Relaxed structures from a DFT study of interstitial F in amorphous InGaZnO4 of low density (5.24 g/cm³)

They can include metastable forms and reference structures, such as a clean host or a free molecule. Learned potentials proposed many of the starting structures, and made any amorphous part.

A periodic cell (FGa24In24O96Zn24, charge -1), relaxed in r2SCAN:
169
Lattice="13.3354 0 0 0 13.3354 0 0 0 13.3354" pbc="T T T"
Zn 4.829 0.047 0.073
Ga 11.103 1.246 0.108
O 13.133 5.146 0.103
O 6.194 8.982 0.175
In 12.895 9.647 0.261
O 9.347 1.83 0.367
O 4.522 11.507 0.47
O 6.704 0.522 0.579
O 4.596 3.372 0.571
Ga 8.962 3.609 0.605
In 1.072 6.646 0.612
O 3.095 6.945 0.639
Zn 7.371 7.415 0.608
Ga 5.609 4.921 0.683
Zn 0.069 3.442 0.834
O 10.938 9.93 0.882
Ga 1.96 1.003 1.138
O 7.168 3.86 1.127
Zn 5.981 2.209 1.219
O 1.721 2.778 1.454
O 8.822 12.344 1.5
O 11.582 0.212 1.606
O 3.692 0.68 1.585
O 0.107 8.183 1.663
In 5.574 10.164 1.741
In 10.764 11.644 1.978
O 12.099 2.867 2.201
In 3.333 3.839 2.195
O 9.537 4.289 2.239
O 4.878 5.35 2.358
O 7.716 6.706 2.37
O 3.986 8.983 2.4
O 13.046 10.814 2.42
O 0.862 0.358 2.553
O 1.909 5.473 2.621
In 7.429 13.289 2.668
Ga 12.549 1.216 2.825
In 3.62 6.944 2.754
Zn 7.734 4.833 2.875
O 5.876 11.871 3.06
O 5.945 1.405 3.166
Ga 11.074 4.107 3.176
Ga 13.26 9.104 3.244
O 2.679 11.551 3.205
Ga 0.891 11.969 3.242
O 6.881 9.323 3.29
O 12.287 5.522 3.369
In 4.171 13.104 3.402
Ga 3.091 9.83 3.756
Ga 0.66 4.971 3.878
Ga 7.564 7.72 3.883
O 10.446 11.363 4.002
O 3.959 3.162 4.143
O 1.525 8.977 4.145
O 0.732 3.206 4.411
O 6.92 4.016 4.44
Ga 5.714 2.653 4.535
O 12.041 8.595 4.479
O 12.093 1.013 4.567
O 8.142 0.162 4.734
In 6.483 10.634 4.846
O 10.854 3.571 4.882
Zn 12.102 6.701 4.912
O 3.495 7.093 4.859
O 9.07 8.17 4.883
Zn 10.415 9.6 4.876
O 3.051 0.443 5.008
O 4.357 10 5.034
O 0.405 11.916 5.032
O 6.581 6.772 5.21
In 2.422 2.364 5.264
Ga 9.506 12.335 5.259
Zn 12.454 2.708 5.507
O 0.654 5.902 5.502
Zn 1.773 7.591 5.591
O 8.367 11.002 5.803
Ga 12.531 13.084 5.796
Ga 7.174 5.115 5.91
O 8.973 5.436 5.952
O 5.642 12.26 5.958
Zn 1.918 12.665 6.087
Ga 6.89 0.23 6.239
O 5.957 1.865 6.219
In 4.937 7.736 6.235
Ga 9.418 7.141 6.386
O 10.872 12.69 6.493
Zn 10.487 4.369 6.588
O 11.225 6.784 6.647
O 6.305 9.428 6.69
O 0.472 0.504 6.929
O 10.45 9.609 7
In 4.473 10.719 7.01
O 1.903 2.949 7.131
Zn 0.737 4.624 7.056
O 0.918 8.298 7.173
O 12.357 3.596 7.262
In 8.256 9.752 7.469
O 2.584 11.657 7.547
O 6.951 4.342 7.574
In 12.172 8.437 7.593
O 3.648 8.825 7.564
O 7.849 0 7.798
Zn 11.149 11.289 7.783
O 5.177 6.418 7.885
O 8.462 7.712 7.855
Zn 1.434 10.124 7.998
Ga 1.152 1.643 8.239
In 5.748 2.479 8.331
O 9.903 3.621 8.314
O 12.819 10.401 8.318
O 1.611 5.31 8.63
Ga 8.271 4.173 8.926
In 6.869 6.866 8.938
O 5.258 0.485 8.952
Ga 11.683 3.092 9.013
Zn 3.856 5.372 9.047
In 1.519 7.359 9.048
In 8.929 1.182 9.116
O 4.827 11.023 9.058
O 8.016 10.683 9.319
In 3.473 12.69 9.288
O 2.431 1.069 9.412
O 4.37 3.571 9.37
O 12.774 7.575 9.428
O 0.022 2.227 9.547
O 7.505 2.597 9.525
In 6.536 12.28 9.53
O 10.861 1.467 9.565
In 4.181 8.821 9.624
O 10.79 11.796 9.636
O 1.966 9.374 9.745
O 8.132 5.641 10.008
Zn 0.846 4.245 10.058
O 3.316 6.922 10.054
O 12.207 4.459 10.182
O 6.191 8.383 10.158
Zn 12.496 10.736 10.231
Ga 9.225 11.527 10.46
Zn 11.668 0.083 10.61
Zn 3.354 2.463 10.611
O 13.325 12.428 10.722
O 8.247 13.158 10.681
Ga 12.308 7.766 11.165
O 3.029 11.973 11.228
O 1.849 3.357 11.402
O 6.046 11.354 11.443
Zn 0.555 1.947 11.554
Zn 9.095 6.288 11.588
In 7.122 9.516 11.639
O 11.754 9.52 11.576
Zn 1.887 9.214 11.675
O 11.02 6.702 11.805
O 3.868 9.194 11.812
F 4.339 1.14 11.859
Ga 1.334 12.272 11.946
In 11.589 4.678 12.119
O 8.817 10.809 12.084
Ga 4.353 10.968 12.076
O 0.525 7.891 12.243
O 10.615 13.225 12.287
O 8.543 8.001 12.404
O 9.541 4.55 12.506
O 12.274 2.491 12.699
Zn 9.989 9.313 12.676
O 1.255 0.541 12.845
O 1.151 10.664 12.813
Zn 4.541 7.681 12.908
In 8.52 13.217 12.891
O 5.974 6.325 12.985

A periodic cell (FGa24In24O96Zn24, charge -1), relaxed in HSE06:
169
Lattice="13.3354 0 0 0 13.3354 0 0 0 13.3354" pbc="T T T"
Zn 4.833 0.052 0.074
Ga 11.098 1.261 0.119
O 13.142 5.147 0.107
O 6.195 8.984 0.207
In 12.888 9.674 0.26
O 9.348 1.864 0.364
O 4.552 11.501 0.457
O 6.7 0.554 0.573
O 4.588 3.387 0.604
Ga 8.962 3.637 0.614
In 1.062 6.661 0.59
Zn 7.367 7.406 0.629
Ga 5.593 4.932 0.704
O 3.069 6.964 0.672
Zn 0.068 3.447 0.855
O 10.934 9.962 0.859
Ga 1.957 1.015 1.134
O 7.169 3.889 1.129
Zn 5.988 2.236 1.236
O 1.729 2.784 1.466
O 8.787 12.377 1.472
O 11.546 0.212 1.613
O 3.681 0.666 1.58
O 0.079 8.184 1.623
In 5.567 10.166 1.757
In 10.707 11.655 1.949
O 12.096 2.858 2.214
In 3.327 3.852 2.217
O 9.539 4.296 2.248
O 4.856 5.369 2.368
O 7.718 6.718 2.399
O 4.002 8.979 2.424
O 13.06 10.803 2.395
O 0.839 0.35 2.519
O 1.917 5.47 2.655
In 7.409 13.295 2.666
Ga 12.533 1.2 2.821
In 3.605 6.951 2.777
Zn 7.737 4.842 2.888
O 5.861 11.887 3.059
O 5.952 1.419 3.161
Ga 11.069 4.093 3.188
Ga 13.264 9.099 3.211
O 2.665 11.545 3.163
Ga 0.884 11.967 3.213
O 6.869 9.334 3.312
O 12.28 5.495 3.403
In 4.143 13.089 3.38
Ga 3.083 9.838 3.752
Ga 0.662 4.974 3.897
Ga 7.563 7.734 3.905
O 10.418 11.353 3.961
O 1.531 8.949 4.101
O 3.961 3.162 4.152
O 0.744 3.216 4.437
O 12.043 8.593 4.433
Ga 5.718 2.65 4.54
O 6.922 4.016 4.452
O 12.116 1.004 4.566
O 8.146 0.16 4.716
In 6.461 10.652 4.849
O 10.822 3.524 4.877
Zn 12.113 6.717 4.918
O 3.523 7.133 4.877
O 9.073 8.162 4.9
Zn 10.427 9.591 4.861
O 3.043 0.444 4.981
O 4.323 10.102 5.027
O 0.417 11.917 5.005
O 6.599 6.755 5.224
Ga 9.509 12.328 5.233
In 2.432 2.364 5.266
Zn 12.45 2.707 5.499
O 0.662 5.914 5.508
Zn 1.781 7.605 5.591
O 8.358 11.013 5.778
Ga 12.546 13.071 5.785
Ga 7.181 5.1 5.929
O 8.975 5.439 6.028
O 5.68 12.246 6.013
Zn 1.929 12.653 6.076
Ga 6.91 0.235 6.237
O 5.942 1.846 6.212
In 4.973 7.701 6.263
Ga 9.438 7.149 6.408
O 10.886 12.663 6.456
Zn 10.43 4.275 6.592
O 11.243 6.837 6.65
O 6.308 9.413 6.653
O 0.475 0.467 6.936
O 10.461 9.625 6.987
In 4.48 10.698 7.018
O 1.878 2.926 7.118
Zn 0.716 4.614 7.057
O 0.927 8.323 7.174
O 12.327 3.581 7.264
In 8.26 9.769 7.426
O 2.595 11.647 7.543
O 6.96 4.257 7.553
In 12.182 8.458 7.607
O 3.704 8.796 7.572
O 7.86 0.074 7.799
Zn 11.138 11.299 7.792
O 5.272 6.394 7.895
O 8.482 7.753 7.864
Zn 1.421 10.143 8.022
Ga 1.145 1.621 8.233
In 5.765 2.449 8.331
O 9.869 3.566 8.336
O 12.81 10.406 8.335
O 1.587 5.318 8.62
Ga 8.244 4.164 8.931
O 5.26 0.47 8.966
Ga 11.676 3.067 9.02
Zn 3.918 5.367 9.044
In 6.916 6.927 8.966
In 1.536 7.357 9.023
In 8.915 1.212 9.144
O 4.818 11.019 9.056
O 8.012 10.75 9.232
O 4.381 3.551 9.338
In 3.476 12.68 9.281
O 2.437 1.05 9.388
O 12.799 7.586 9.421
O 0.019 2.21 9.534
In 6.525 12.273 9.529
O 10.848 1.452 9.577
O 7.485 2.604 9.573
In 4.189 8.822 9.632
O 1.991 9.358 9.736
O 10.774 11.782 9.651
Zn 0.839 4.24 10.038
O 8.146 5.649 9.987
O 3.336 6.919 10.007
O 12.197 4.423 10.196
O 6.202 8.412 10.171
Zn 12.477 10.743 10.246
Ga 9.191 11.523 10.44
Zn 11.636 0.064 10.628
Zn 3.358 2.458 10.587
O 8.234 13.157 10.698
O 13.307 12.429 10.751
Ga 12.336 7.758 11.157
O 3.03 11.968 11.222
O 1.852 3.353 11.374
O 6.048 11.328 11.427
Zn 0.56 1.954 11.554
Zn 9.113 6.281 11.587
O 11.779 9.5 11.591
Zn 1.891 9.215 11.668
In 7.111 9.498 11.688
O 11.043 6.693 11.777
O 3.874 9.192 11.815
F 4.346 1.145 11.858
Ga 1.338 12.274 11.945
O 8.817 10.737 12.024
In 11.604 4.683 12.124
Ga 4.358 10.965 12.069
O 0.554 7.867 12.215
O 10.584 13.247 12.307
O 8.538 7.971 12.428
O 9.568 4.562 12.523
O 12.282 2.488 12.717
Zn 9.998 9.287 12.66
O 1.272 0.542 12.84
O 1.141 10.662 12.797
Zn 4.523 7.687 12.942
In 8.505 13.299 12.886
O 5.953 6.332 13.008
